Relaxed structures from a DFT study of the CsCl-type IrAl(110) / 7.9 O atoms per nm² / CsCl-type IrAl(110) junction

They can include metastable forms and reference structures, such as a clean host or a free molecule. Learned potentials proposed many of the starting structures, and made any amorphous part.

The stack (Al52Ir52O5), relaxed in r2SCAN under constraints:
109
Lattice="7.3328 0 0 2.4443 8.6418 0 0 0 35" pbc="T T F"
Ir 3.666 0 6.5
Al 6.111 0.864 6.5
Ir 1.222 1.728 6.5
Al 3.666 2.593 6.5
Ir 6.111 3.457 6.5
Al 1.222 4.321 6.5
Ir 3.666 5.185 6.5
Al 6.111 6.049 6.5
Ir 8.555 6.913 6.5
Al 3.666 7.778 6.5
Ir 0 0 8.617
Al 2.444 0.864 8.617
Ir 4.889 1.728 8.617
Al 7.333 2.593 8.617
Ir 2.444 3.457 8.617
Al 4.889 4.321 8.617
Ir 7.333 5.185 8.617
Al 2.444 6.049 8.617
Ir 4.889 6.913 8.617
Al 7.333 7.778 8.617
Ir 3.663 0.009 10.74
Al 6.105 0.849 10.729
Ir 1.236 1.726 10.715
Al 3.689 2.577 10.715
Ir 6.135 3.457 10.695
Al 8.554 4.347 10.735
Ir 3.671 5.181 10.665
Al 6.13 6.073 10.739
Ir 8.559 6.91 10.719
Al 3.646 7.788 10.724
Al 4.903 4.393 12.743
Ir 4.822 6.955 12.744
Ir 7.248 0.039 12.817
Ir 4.903 1.722 12.828
Ir 2.484 3.463 12.752
Ir 7.351 5.247 12.844
Al 7.401 2.618 12.897
Al 2.373 6.138 13.011
Al 2.388 0.858 13.059
Al 7.221 7.813 13.335
Al 3.68 2.38 14.93
Ir 6.056 3.609 14.859
Ir 3.734 5.115 14.877
Ir 6.563 1.09 15.015
Ir 1.305 4.034 15.018
O 2.56 0.87 15.057
Al 4.826 7.571 15.103
O 6.685 7.556 15.264
Al 7.4 5.924 15.696
O 8.669 6.979 16.651
O 4.017 7.947 16.738
Al 7.562 8.4 16.691
Ir 7.588 2.684 16.8
Al 2.217 1.052 16.884
Al 2.994 6.398 16.864
Al 5.122 4.685 16.992
Ir 5.053 2.137 17.075
Ir 2.678 3.688 17.103
O 6.38 5.925 17.153
Al 6.342 6.309 18.91
Al 3.973 7.981 18.94
Ir 3.931 0.237 19.022
Al 6.417 1.067 18.988
Al 1.425 4.559 19.086
Ir 3.877 5.422 19.139
Ir 1.467 1.956 19.153
Al 3.902 2.827 19.199
Ir 6.385 3.614 19.187
Ir 8.83 7.176 19.159
Ir 0.265 0.235 21.225
Al 2.712 1.07 21.186
Al 7.581 2.809 21.242
Al 5.132 4.547 21.196
Ir 7.555 5.405 21.216
Al 2.671 6.282 21.205
Ir 5.14 7.142 21.19
Al 7.573 8.011 21.16
Ir 5.136 1.943 21.281
Ir 2.681 3.674 21.286
Ir 3.911 0.212 23.327
Al 6.366 1.08 23.345
Ir 1.467 1.942 23.343
Ir 6.358 3.689 23.343
Al 1.456 4.555 23.345
Ir 3.915 5.42 23.326
Al 6.353 6.279 23.327
Ir 8.798 7.142 23.314
Al 3.918 7.998 23.325
Al 3.914 2.813 23.355
Ir 0.247 0.224 25.444
Al 2.691 1.088 25.444
Ir 5.135 1.953 25.444
Al 7.58 2.817 25.444
Ir 2.691 3.681 25.444
Al 5.135 4.545 25.444
Ir 7.58 5.409 25.444
Al 2.691 6.273 25.444
Ir 5.135 7.138 25.444
Al 7.58 8.002 25.444
Ir 3.913 0.224 27.56
Al 6.358 1.088 27.56
Ir 1.469 1.953 27.56
Al 3.913 2.817 27.56
Ir 6.358 3.681 27.56
Al 1.469 4.545 27.56
Ir 3.913 5.409 27.56
Al 6.358 6.273 27.56
Ir 8.802 7.138 27.56
Al 3.913 8.002 27.56

The stack (Al52Ir52O5), relaxed in r2SCAN under constraints:
109
Lattice="7.3328 0 0 2.4443 8.6418 0 0 0 35" pbc="T T F"
Ir 3.666 0 6.5
Al 6.111 0.864 6.5
Ir 1.222 1.728 6.5
Al 3.666 2.593 6.5
Ir 6.111 3.457 6.5
Al 1.222 4.321 6.5
Ir 3.666 5.185 6.5
Al 6.111 6.049 6.5
Ir 8.555 6.913 6.5
Al 3.666 7.778 6.5
Ir 0 0 8.617
Al 2.444 0.864 8.617
Ir 4.889 1.728 8.617
Al 7.333 2.593 8.617
Ir 2.444 3.457 8.617
Al 4.889 4.321 8.617
Ir 7.333 5.185 8.617
Al 2.444 6.049 8.617
Ir 4.889 6.913 8.617
Al 7.333 7.778 8.617
Al 6.106 0.863 10.727
Ir 1.234 1.726 10.718
Al 3.675 2.586 10.737
Ir 6.122 3.461 10.686
Al 8.554 4.326 10.706
Ir 3.656 5.184 10.675
Al 6.111 6.075 10.732
Ir 8.553 6.909 10.724
Al 3.665 7.773 10.73
Ir 3.672 0.003 10.753
Al 4.864 4.374 12.744
Ir 7.303 0.002 12.793
Ir 4.917 1.756 12.83
Ir 2.421 3.484 12.789
Ir 7.325 5.174 12.782
Ir 4.857 6.942 12.806
Al 2.482 0.874 12.984
Al 7.423 2.555 12.991
Al 2.34 6.116 13.017
Al 7.299 7.85 13.224
Al 3.532 2.448 14.904
Ir 5.979 3.504 14.861
Ir 3.723 5.189 14.878
Al 3.773 8.019 14.918
O 2.49 0.886 15.026
Al 6.32 6.003 15.032
O 7.042 7.633 15.007
Ir 6.585 1.015 15.099
Ir 8.508 4.302 15.081
Al 7.285 8.006 16.727
Ir 7.558 2.706 16.761
O 3.944 8.004 16.804
Al 2.351 1.036 16.901
O 6.292 6.207 16.916
Al 2.961 6.336 16.887
Ir 4.997 2 17.001
Al 5.188 4.66 17.015
O 8.788 7.186 17.04
Ir 2.648 3.683 17.059
Al 6.32 6.294 18.804
Al 6.377 1.073 18.944
Al 3.934 7.993 18.865
Ir 3.894 0.219 19.029
Al 1.39 4.582 19.027
Ir 1.436 1.969 19.117
Al 3.888 2.819 19.142
Ir 6.36 3.663 19.108
Ir 3.878 5.418 19.112
Ir 8.784 7.157 19.178
Ir 0.234 0.24 21.203
Al 2.673 1.079 21.161
Ir 5.117 1.956 21.233
Al 7.558 2.821 21.204
Ir 2.664 3.681 21.247
Al 5.122 4.552 21.173
Ir 7.543 5.417 21.207
Al 2.668 6.281 21.19
Ir 5.116 7.145 21.163
Al 7.542 8.022 21.16
Ir 3.888 0.224 23.301
Al 6.343 1.088 23.313
Ir 1.444 1.951 23.316
Al 3.89 2.821 23.321
Ir 6.333 3.694 23.314
Al 1.434 4.557 23.316
Ir 3.891 5.424 23.303
Al 6.326 6.286 23.3
Ir 8.774 7.146 23.302
Al 3.894 8.006 23.293
Ir 0.22 0.23 25.418
Al 2.664 1.094 25.418
Ir 5.108 1.958 25.418
Al 7.553 2.822 25.418
Ir 2.664 3.687 25.418
Al 5.108 4.551 25.418
Ir 7.553 5.415 25.418
Al 2.664 6.279 25.418
Ir 5.108 7.143 25.418
Al 7.553 8.007 25.418
Ir 3.886 0.23 27.535
Al 6.331 1.094 27.535
Ir 1.442 1.958 27.535
Al 3.886 2.822 27.535
Ir 6.331 3.687 27.535
Al 1.442 4.551 27.535
Ir 3.886 5.415 27.535
Al 6.331 6.279 27.535
Ir 8.775 7.143 27.535
Al 3.886 8.007 27.535

The stack (Al53Ir53O5), relaxed in r2SCAN under constraints:
111
Lattice="7.3328 0 0 2.4443 8.6418 0 0 0 35" pbc="T T F"
Ir 3.666 0 6.5
Al 6.111 0.864 6.5
Ir 1.222 1.728 6.5
Al 3.666 2.593 6.5
Ir 6.111 3.457 6.5
Al 1.222 4.321 6.5
Ir 3.666 5.185 6.5
Al 6.111 6.049 6.5
Ir 8.555 6.913 6.5
Al 3.666 7.778 6.5
Ir 0 0 8.617
Al 2.444 0.864 8.617
Ir 4.889 1.728 8.617
Al 7.333 2.593 8.617
Ir 2.444 3.457 8.617
Al 4.889 4.321 8.617
Ir 7.333 5.185 8.617
Al 2.444 6.049 8.617
Ir 4.889 6.913 8.617
Al 7.333 7.778 8.617
Ir 3.682 0.012 10.728
Al 6.12 0.853 10.713
Ir 1.228 1.717 10.678
Al 3.668 2.597 10.691
Ir 6.092 3.459 10.66
Al 8.545 4.343 10.727
Ir 3.667 5.201 10.741
Al 6.108 6.076 10.754
Ir 8.572 6.926 10.759
Al 3.682 7.775 10.793
Al 7.37 2.64 12.75
Ir 4.935 1.827 12.767
Ir 2.461 3.425 12.775
Ir 7.337 5.193 12.774
Ir 7.334 0.061 12.857
Al 2.476 0.856 12.879
Al 4.841 4.367 12.908
Ir 4.995 6.946 12.925
Al 2.5 6.038 13.009
Al 7.393 7.804 12.987
Ir 6.189 3.407 14.821
O 2.226 5.938 14.835
Ir 1.019 1.762 14.901
Al 1.315 4.338 14.95
Ir 3.585 2.389 15.015
Ir 5.746 0.773 15.071
Al 5.382 5.706 15.163
Al 2.615 7.657 15.284
Al 5.924 8.344 15.272
O 4.241 8.151 15.903
O 6.562 6.703 16.093
O 4.214 5.389 16.488
Al 4.652 3.7 17.001
O 2.172 7.201 16.995
Ir 6.826 2.062 17.072
Ir 2.057 2.974 17.237
Ir 7.223 4.692 17.174
Al 2.54 5.46 17.157
Al 7.724 7.482 17.22
Al 1.866 0.44 17.423
Ir 4.329 1.16 17.402
Al 5.526 5.562 19.236
Al 5.559 0.345 19.412
Al 3.095 2.109 19.43
Ir 5.545 2.954 19.411
Al 8.01 3.813 19.366
Al 3.059 7.258 19.356
Ir 0.627 1.238 19.453
Ir 3.108 4.696 19.483
Ir 7.934 6.397 19.492
Ir 5.471 8.111 19.463
Al 1.873 0.338 21.518
Al 6.756 2.084 21.538
Al 4.326 3.803 21.526
Al 1.864 5.516 21.524
Al 6.742 7.248 21.517
Ir 4.328 1.22 21.575
Ir 1.873 2.919 21.585
Ir 6.746 4.639 21.562
Ir 4.311 6.389 21.554
Ir 9.198 8.123 21.558
Ir 7.978 6.39 23.649
Al 5.539 0.339 23.672
Ir 0.644 1.194 23.662
Al 3.09 2.068 23.676
Ir 5.532 2.932 23.674
Al 7.973 3.797 23.666
Ir 3.091 4.664 23.658
Al 5.533 5.524 23.658
Al 3.095 7.25 23.659
Ir 5.538 8.117 23.651
Al 1.868 0.338 25.77
Ir 4.312 1.203 25.77
Al 6.757 2.067 25.77
Ir 1.868 2.931 25.77
Al 4.312 3.795 25.77
Ir 6.757 4.659 25.77
Al 1.868 5.524 25.77
Ir 4.312 6.388 25.77
Al 6.757 7.252 25.77
Ir 9.201 8.116 25.77
Al 5.534 0.338 27.887
Ir 0.646 1.203 27.887
Al 3.09 2.067 27.887
Ir 5.534 2.931 27.887
Al 7.979 3.795 27.887
Ir 3.09 4.659 27.887
Al 5.534 5.524 27.887
Ir 7.979 6.388 27.887
Al 3.09 7.252 27.887
Ir 5.534 8.116 27.887

The stack (Al53Ir53O5), relaxed in r2SCAN under constraints:
111
Lattice="7.3328 0 0 2.4443 8.6418 0 0 0 35" pbc="T T F"
Ir 3.666 0 6.5
Al 6.111 0.864 6.5
Ir 1.222 1.728 6.5
Al 3.666 2.593 6.5
Ir 6.111 3.457 6.5
Al 1.222 4.321 6.5
Ir 3.666 5.185 6.5
Al 6.111 6.049 6.5
Ir 8.555 6.913 6.5
Al 3.666 7.778 6.5
Ir 0 0 8.617
Al 2.444 0.864 8.617
Ir 4.889 1.728 8.617
Al 7.333 2.593 8.617
Ir 2.444 3.457 8.617
Al 4.889 4.321 8.617
Ir 7.333 5.185 8.617
Al 2.444 6.049 8.617
Ir 4.889 6.913 8.617
Al 7.333 7.778 8.617
Ir 3.665 0.013 10.736
Al 6.12 0.872 10.743
Ir 1.244 1.75 10.724
Al 3.666 2.595 10.698
Ir 6.134 3.459 10.682
Al 1.222 4.323 10.746
Ir 3.652 5.174 10.681
Al 6.119 6.046 10.74
Ir 8.55 6.915 10.75
Al 3.66 7.798 10.728
Ir 4.834 6.937 12.742
Ir 0.011 0.029 12.824
Ir 4.88 1.82 12.781
Ir 2.496 3.478 12.791
Al 4.962 4.344 12.776
Al 7.358 2.585 12.914
Ir 7.364 5.17 12.897
Al 2.391 6.107 12.924
Al 7.301 7.796 12.889
Al 2.49 0.874 13.068
Ir 3.794 5.106 14.726
O 7.38 7.846 14.674
Al 5.706 0.818 14.932
Al 3.747 7.763 14.938
Ir 6.08 3.536 14.985
Al 1.379 4.217 14.965
Ir 1.01 1.626 15.068
Al 6.672 6.297 15.13
Ir 3.594 2.418 15.197
O 5.053 6.703 15.809
O 2.825 7.335 16.468
O 5.545 0.391 16.707
O 7.589 6.163 16.728
Ir 1.827 3.064 17.108
Al 3.958 1.15 17.281
Ir 4.426 3.774 17.293
Al 6.984 4.535 17.308
Al 4.176 6.32 17.374
Al 8.64 7.481 17.382
Ir 6.738 1.997 17.528
Ir 1.611 0.317 17.615
Al 2.921 4.55 19.252
Al 5.475 7.943 19.39
Ir 2.946 1.929 19.538
Al 5.368 2.824 19.481
Ir 7.871 3.668 19.542
Ir 5.418 5.417 19.506
Ir 5.418 0.2 19.601
Al 0.489 1.085 19.615
Al 7.826 6.239 19.616
Ir 2.93 7.11 19.55
Al 4.176 1.09 21.618
Al 1.745 2.808 21.63
Ir 4.164 3.662 21.636
Al 6.611 4.531 21.614
Al 4.177 6.246 21.59
Al 9.072 7.994 21.647
Ir 1.749 0.207 21.669
Ir 6.622 1.966 21.69
Ir 1.743 5.382 21.651
Ir 6.601 7.127 21.662
Ir 5.396 0.21 23.75
Ir 5.397 5.4 23.743
Ir 2.959 7.121 23.745
Al 0.516 1.079 23.768
Ir 2.956 1.943 23.762
Al 5.389 2.816 23.766
Ir 7.848 3.679 23.758
Al 2.959 4.531 23.764
Al 7.848 6.259 23.757
Al 5.4 7.993 23.777
Ir 1.735 0.217 25.866
Al 4.18 1.081 25.866
Ir 6.624 1.945 25.866
Al 1.735 2.809 25.866
Ir 4.18 3.673 25.866
Al 6.624 4.538 25.866
Ir 1.735 5.402 25.866
Al 4.18 6.266 25.866
Ir 6.624 7.13 25.866
Al 9.068 7.994 25.866
Ir 5.402 0.217 27.983
Al 0.513 1.081 27.983
Ir 2.957 1.945 27.983
Al 5.402 2.809 27.983
Ir 7.846 3.673 27.983
Al 2.957 4.538 27.983
Ir 5.402 5.402 27.983
Al 7.846 6.266 27.983
Ir 2.957 7.13 27.983
Al 5.402 7.994 27.983

The stack (Al53Ir53O5), relaxed in r2SCAN under constraints:
111
Lattice="7.3328 0 0 2.4443 8.6418 0 0 0 35" pbc="T T F"
Ir 3.666 0 6.5
Al 6.111 0.864 6.5
Ir 1.222 1.728 6.5
Al 3.666 2.593 6.5
Ir 6.111 3.457 6.5
Al 1.222 4.321 6.5
Ir 3.666 5.185 6.5
Al 6.111 6.049 6.5
Ir 8.555 6.913 6.5
Al 3.666 7.778 6.5
Ir 0 0 8.617
Al 2.444 0.864 8.617
Ir 4.889 1.728 8.617
Al 7.333 2.593 8.617
Ir 2.444 3.457 8.617
Al 4.889 4.321 8.617
Ir 7.333 5.185 8.617
Al 2.444 6.049 8.617
Ir 4.889 6.913 8.617
Al 7.333 7.778 8.617
Ir 1.241 1.739 10.692
Al 3.663 2.59 10.719
Ir 6.117 3.456 10.671
Al 1.223 4.323 10.742
Ir 3.645 5.166 10.699
Al 6.104 6.046 10.743
Al 3.657 7.764 10.739
Ir 6.108 8.632 10.731
Al 6.117 0.851 10.751
Ir 8.541 6.909 10.757
Ir 4.846 1.734 12.804
Al 7.328 2.552 12.807
Ir 2.441 3.405 12.828
Al 4.908 4.301 12.783
Ir 7.32 5.144 12.837
Ir 4.824 6.884 12.812
Ir 2.454 8.633 12.812
Al 2.441 0.814 12.885
Al 2.367 6.071 12.982
Al 7.265 7.803 13.011
Ir 3.778 5.032 14.818
O 7.469 7.903 14.832
Ir 6.134 3.352 14.86
Al 6.028 0.76 14.974
Ir 1.034 1.762 14.984
Al 3.66 2.44 15.024
Ir 1.264 4.453 15.109
Al 4.23 7.612 15.148
Al 6.957 6.245 15.275
O 2.69 0.44 15.672
O 5.247 6.175 15.949
O 2.906 7.459 16.316
Al 1.918 6.156 16.965
O 7.48 6.685 16.972
Ir 7.503 3.335 17.108
Ir 5.047 2.169 17.239
Al 5.165 4.8 17.21
Ir 7.427 0.646 17.349
Al 2.605 1.248 17.296
Ir 2.769 3.844 17.26
Al 7.553 8.368 17.458
Al 3.926 8.199 19.244
Al 1.484 4.808 19.316
Al 6.387 6.538 19.337
Ir 3.869 0.471 19.431
Al 6.334 1.382 19.435
Ir 1.468 2.24 19.415
Al 3.93 3.075 19.399
Ir 6.375 3.953 19.424
Ir 3.989 5.662 19.399
Ir 8.861 7.397 19.496
Al 2.68 1.373 21.518
Al 7.583 3.1 21.515
Ir 2.685 3.95 21.538
Al 5.135 4.83 21.494
Ir 7.592 5.685 21.53
Al 2.726 6.541 21.502
Ir 5.145 7.423 21.515
Al 7.601 8.28 21.515
Ir 0.271 0.529 21.552
Ir 5.129 2.236 21.555
Ir 3.923 0.502 23.631
Al 6.374 1.37 23.65
Ir 6.364 3.968 23.633
Al 1.475 4.828 23.646
Ir 3.926 5.693 23.623
Al 6.369 6.555 23.635
Ir 8.817 7.418 23.628
Al 3.928 8.285 23.644
Ir 1.481 2.24 23.652
Al 3.917 3.102 23.655
Ir 0.259 0.509 25.748
Al 2.703 1.373 25.748
Ir 5.148 2.237 25.748
Al 7.592 3.101 25.748
Ir 2.703 3.965 25.748
Al 5.148 4.83 25.748
Ir 7.592 5.694 25.748
Al 2.703 6.558 25.748
Ir 5.148 7.422 25.748
Al 7.592 8.286 25.748
Ir 3.926 0.509 27.864
Al 6.37 1.373 27.864
Ir 1.481 2.237 27.864
Al 3.926 3.101 27.864
Ir 6.37 3.965 27.864
Al 1.481 4.83 27.864
Ir 3.926 5.694 27.864
Al 6.37 6.558 27.864
Ir 8.814 7.422 27.864
Al 3.926 8.286 27.864

The stack (Al52Ir52O5), relaxed in r2SCAN under constraints:
109
Lattice="7.3328 0 0 2.4443 8.6418 0 0 0 35" pbc="T T F"
Ir 3.666 0 6.5
Al 6.111 0.864 6.5
Ir 1.222 1.728 6.5
Al 3.666 2.593 6.5
Ir 6.111 3.457 6.5
Al 1.222 4.321 6.5
Ir 3.666 5.185 6.5
Al 6.111 6.049 6.5
Ir 8.555 6.913 6.5
Al 3.666 7.778 6.5
Ir 0 0 8.617
Al 2.444 0.864 8.617
Ir 4.889 1.728 8.617
Al 7.333 2.593 8.617
Ir 2.444 3.457 8.617
Al 4.889 4.321 8.617
Ir 7.333 5.185 8.617
Al 2.444 6.049 8.617
Ir 4.889 6.913 8.617
Al 7.333 7.778 8.617
Ir 6.113 3.483 10.645
Al 6.117 0.828 10.746
Ir 1.238 1.729 10.673
Al 3.675 2.592 10.716
Al 8.557 4.343 10.742
Ir 3.662 5.18 10.725
Ir 8.547 6.905 10.741
Ir 6.108 8.626 10.71
Al 6.116 6.067 10.779
Al 3.645 7.764 10.792
Ir 4.846 1.733 12.741
Al 7.254 2.595 12.683
Al 2.452 0.798 12.826
Ir 2.444 3.411 12.796
Al 4.924 4.332 12.837
Ir 7.386 5.147 12.83
Ir 4.891 6.921 12.864
Ir 9.702 8.628 12.852
Al 2.42 6.089 13.038
Al 7.307 7.791 13.142
Ir 0.956 1.756 14.676
Ir 6.222 3.364 14.838
Al 3.845 2.487 14.966
Ir 3.927 5.227 14.973
Ir 1.446 4.326 15.121
O 7.174 7.803 15.061
Al 5.264 7.704 15.235
O 2.876 0.952 15.335
Al 6.22 0.417 15.616
Al 7.892 6.381 15.922
O 9.155 7.492 16.555
Ir 7.812 2.834 16.942
O 4.459 8.026 16.926
Al 5.523 4.704 16.96
Al 3.322 6.59 16.985
O 6.591 6.177 17.076
Al 2.742 1.131 17.167
Ir 5.241 2.158 17.194
Ir 2.905 3.866 17.169
Al 6.585 6.465 18.888
Al 6.622 1.173 19.016
Al 1.631 4.71 19.144
Al 4.211 8.108 19.1
Ir 4.148 5.539 19.214
Ir 4.142 0.382 19.277
Ir 1.676 2.106 19.263
Al 4.123 2.96 19.275
Ir 6.588 3.79 19.279
Ir 9.051 7.282 19.275
Ir 0.491 0.383 21.327
Al 2.937 1.209 21.311
Al 7.797 2.955 21.333
Al 5.356 4.689 21.302
Ir 7.786 5.54 21.333
Al 2.912 6.409 21.285
Ir 5.364 7.262 21.32
Al 7.817 8.135 21.294
Ir 5.376 2.096 21.401
Ir 2.904 3.807 21.379
Ir 4.137 0.345 23.442
Al 6.592 1.213 23.447
Al 1.683 4.688 23.441
Ir 4.136 5.545 23.436
Al 6.579 6.41 23.433
Ir 9.029 7.272 23.422
Al 4.143 8.128 23.421
Ir 1.692 2.078 23.452
Al 4.139 2.949 23.453
Ir 6.586 3.825 23.456
Ir 0.471 0.355 25.548
Al 2.915 1.219 25.548
Ir 5.36 2.083 25.548
Al 7.804 2.947 25.548
Ir 2.915 3.811 25.548
Al 5.36 4.676 25.548
Ir 7.804 5.54 25.548
Al 2.915 6.404 25.548
Ir 5.36 7.268 25.548
Al 7.804 8.132 25.548
Ir 4.138 0.355 27.665
Al 6.582 1.219 27.665
Ir 1.693 2.083 27.665
Al 4.138 2.947 27.665
Ir 6.582 3.811 27.665
Al 1.693 4.676 27.665
Ir 4.138 5.54 27.665
Al 6.582 6.404 27.665
Ir 9.026 7.268 27.665
Al 4.138 8.132 27.665

The stack (Al52Ir52O5), relaxed in r2SCAN under constraints:
109
Lattice="7.3328 0 0 2.4443 8.6418 0 0 0 35" pbc="T T F"
Ir 3.666 0 6.5
Al 6.111 0.864 6.5
Ir 1.222 1.728 6.5
Al 3.666 2.593 6.5
Ir 6.111 3.457 6.5
Al 1.222 4.321 6.5
Ir 3.666 5.185 6.5
Al 6.111 6.049 6.5
Ir 8.555 6.913 6.5
Al 3.666 7.778 6.5
Ir 0 0 8.617
Al 2.444 0.864 8.617
Ir 4.889 1.728 8.617
Al 7.333 2.593 8.617
Ir 2.444 3.457 8.617
Al 4.889 4.321 8.617
Ir 7.333 5.185 8.617
Al 2.444 6.049 8.617
Ir 4.889 6.913 8.617
Al 7.333 7.778 8.617
Ir 1.236 1.722 10.687
Al 3.67 2.584 10.737
Ir 6.095 3.458 10.658
Al 1.223 4.314 10.707
Ir 3.639 5.172 10.718
Ir 8.556 6.897 10.744
Ir 6.107 8.63 10.741
Al 6.118 0.843 10.752
Al 6.093 6.047 10.751
Al 3.644 7.775 10.765
Al 7.27 2.563 12.732
Ir 4.882 1.727 12.839
Ir 2.422 3.424 12.789
Al 4.887 4.3 12.846
Ir 7.341 5.093 12.78
Ir 4.814 6.868 12.81
Al 2.485 0.796 12.903
Al 7.323 7.72 12.865
Ir 2.445 8.628 12.883
Al 2.364 6.072 13.076
O 6.895 7.675 14.613
Ir 1.132 1.84 14.738
Al 3.683 2.623 14.921
Ir 6.226 3.408 14.903
Ir 3.902 5.24 14.949
Al 6.391 6.044 15.046
Al 5.506 0.403 15.107
Ir 1.324 4.558 15.194
Al 3.371 7.815 15.316
O 4.064 1.148 16.031
O 9.027 7.938 16.046
O 4.276 8.222 16.839
O 6.634 6.244 16.947
Al 8.531 6.453 16.929
Al 2.509 1.228 17.002
Ir 7.742 3.007 16.996
Al 5.344 4.817 17.117
Ir 2.888 3.882 17.153
Ir 5.295 2.277 17.314
Al 4.035 7.975 18.651
Al 6.534 6.476 18.926
Al 6.586 1.07 19.061
Ir 1.627 2.059 19.246
Al 1.611 4.664 19.201
Ir 4.052 0.385 19.279
Al 4.053 2.948 19.314
Ir 6.554 3.769 19.295
Ir 4.141 5.508 19.276
Ir 8.995 7.185 19.302
Ir 0.416 0.331 21.345
Al 2.854 1.157 21.313
Al 7.741 2.903 21.343
Al 5.302 4.661 21.327
Al 2.868 6.373 21.326
Ir 5.298 7.234 21.325
Al 7.732 8.101 21.29
Ir 5.31 2.066 21.409
Ir 2.842 3.768 21.407
Ir 7.728 5.487 21.378
Al 6.538 1.17 23.449
Al 6.506 6.377 23.433
Ir 8.963 7.234 23.449
Al 4.082 8.094 23.429
Ir 4.078 0.313 23.455
Ir 1.635 2.044 23.474
Al 4.079 2.906 23.47
Ir 6.517 3.776 23.483
Al 1.615 4.649 23.465
Ir 4.072 5.505 23.462
Ir 0.408 0.316 25.566
Al 2.852 1.18 25.566
Ir 5.296 2.045 25.566
Al 7.741 2.909 25.566
Ir 2.852 3.773 25.566
Al 5.296 4.637 25.566
Ir 7.741 5.501 25.566
Al 2.852 6.365 25.566
Ir 5.296 7.23 25.566
Al 7.741 8.094 25.566
Ir 4.074 0.316 27.683
Al 6.519 1.18 27.683
Ir 1.63 2.045 27.683
Al 4.074 2.909 27.683
Ir 6.519 3.773 27.683
Al 1.63 4.637 27.683
Ir 4.074 5.501 27.683
Al 6.519 6.365 27.683
Ir 8.963 7.23 27.683
Al 4.074 8.094 27.683

The stack (Al52Ir52O5), relaxed in r2SCAN under constraints:
109
Lattice="7.3328 0 0 2.4443 8.6418 0 0 0 35" pbc="T T F"
Ir 3.666 0 6.5
Al 6.111 0.864 6.5
Ir 1.222 1.728 6.5
Al 3.666 2.593 6.5
Ir 6.111 3.457 6.5
Al 1.222 4.321 6.5
Ir 3.666 5.185 6.5
Al 6.111 6.049 6.5
Ir 8.555 6.913 6.5
Al 3.666 7.778 6.5
Ir 0 0 8.617
Al 2.444 0.864 8.617
Ir 4.889 1.728 8.617
Al 7.333 2.593 8.617
Ir 2.444 3.457 8.617
Al 4.889 4.321 8.617
Ir 7.333 5.185 8.617
Al 2.444 6.049 8.617
Ir 4.889 6.913 8.617
Al 7.333 7.778 8.617
Al 6.113 0.858 10.74
Ir 1.226 1.721 10.716
Al 3.669 2.578 10.734
Ir 6.107 3.445 10.713
Al 8.549 4.31 10.71
Ir 3.67 5.194 10.714
Al 6.108 6.043 10.722
Ir 8.549 6.915 10.73
Al 3.652 7.791 10.739
Ir 6.101 8.631 10.734
Ir 4.875 1.715 12.829
Al 7.338 2.56 12.844
Ir 2.445 3.452 12.784
Al 4.865 4.303 12.837
Ir 7.307 5.142 12.787
Al 2.448 6.025 12.816
Ir 4.876 6.914 12.833
Al 2.456 0.849 12.924
Al 7.306 7.806 12.863
Ir 9.77 8.64 12.865
Ir 8.489 6.741 14.766
Ir 1.205 1.816 14.905
Ir 6.071 3.401 14.888
Ir 3.647 5.187 14.918
Al 6.074 5.994 14.911
Al 3.616 2.549 14.987
Al 8.432 4.324 15.147
Al 3.814 7.813 15.08
Ir 6.204 8.54 15.068
Al 6.291 0.724 15.422
O 2.317 7.915 16.131
Al 4.952 4.308 16.979
Al 2.304 6.2 17.002
Ir 4.773 1.745 17.097
Ir 2.465 3.561 17.087
Ir 7.273 2.631 17.209
Al 6.656 7.42 17.403
O 5.865 5.671 17.832
O 8.248 6.877 18.082
O 3.362 6.969 18.228
O 5.719 7.893 18.891
Al 6.598 4.3 19.145
Ir 1.522 2.363 19.156
Al 4.712 6.375 19.167
Al 9.369 7.813 19.192
Al 3.746 0.926 19.251
Ir 6.348 1.571 19.329
Ir 4.056 3.484 19.326
Ir 1.685 4.938 19.467
Al 0.494 0.82 21.271
Ir 5.371 5.207 21.337
Al 7.761 6.078 21.342
Al 5.347 2.576 21.394
Ir 2.89 6.912 21.42
Al 5.354 7.787 21.431
Ir 2.883 1.725 21.497
Ir 7.803 3.443 21.484
Al 2.944 4.319 21.469
Ir 7.763 8.615 21.461
Al 4.138 0.833 23.54
Al 6.559 4.3 23.517
Al 4.123 6.02 23.515
Ir 6.56 6.874 23.544
Al 9.009 7.756 23.507
Ir 4.112 8.617 23.548
Ir 6.582 1.716 23.55
Al 1.668 2.574 23.56
Ir 4.139 3.434 23.566
Ir 1.668 5.161 23.561
Al 0.453 0.835 25.649
Ir 2.897 1.699 25.649
Al 5.341 2.563 25.649
Ir 7.785 3.427 25.649
Al 2.897 4.291 25.649
Ir 5.341 5.156 25.649
Al 7.785 6.02 25.649
Ir 2.897 6.884 25.649
Al 5.341 7.748 25.649
Ir 7.785 8.612 25.649
Al 4.119 0.835 27.766
Ir 6.563 1.699 27.766
Al 1.675 2.563 27.766
Ir 4.119 3.427 27.766
Al 6.563 4.291 27.766
Ir 1.675 5.156 27.766
Al 4.119 6.02 27.766
Ir 6.563 6.884 27.766
Al 9.008 7.748 27.766
Ir 4.119 8.612 27.766
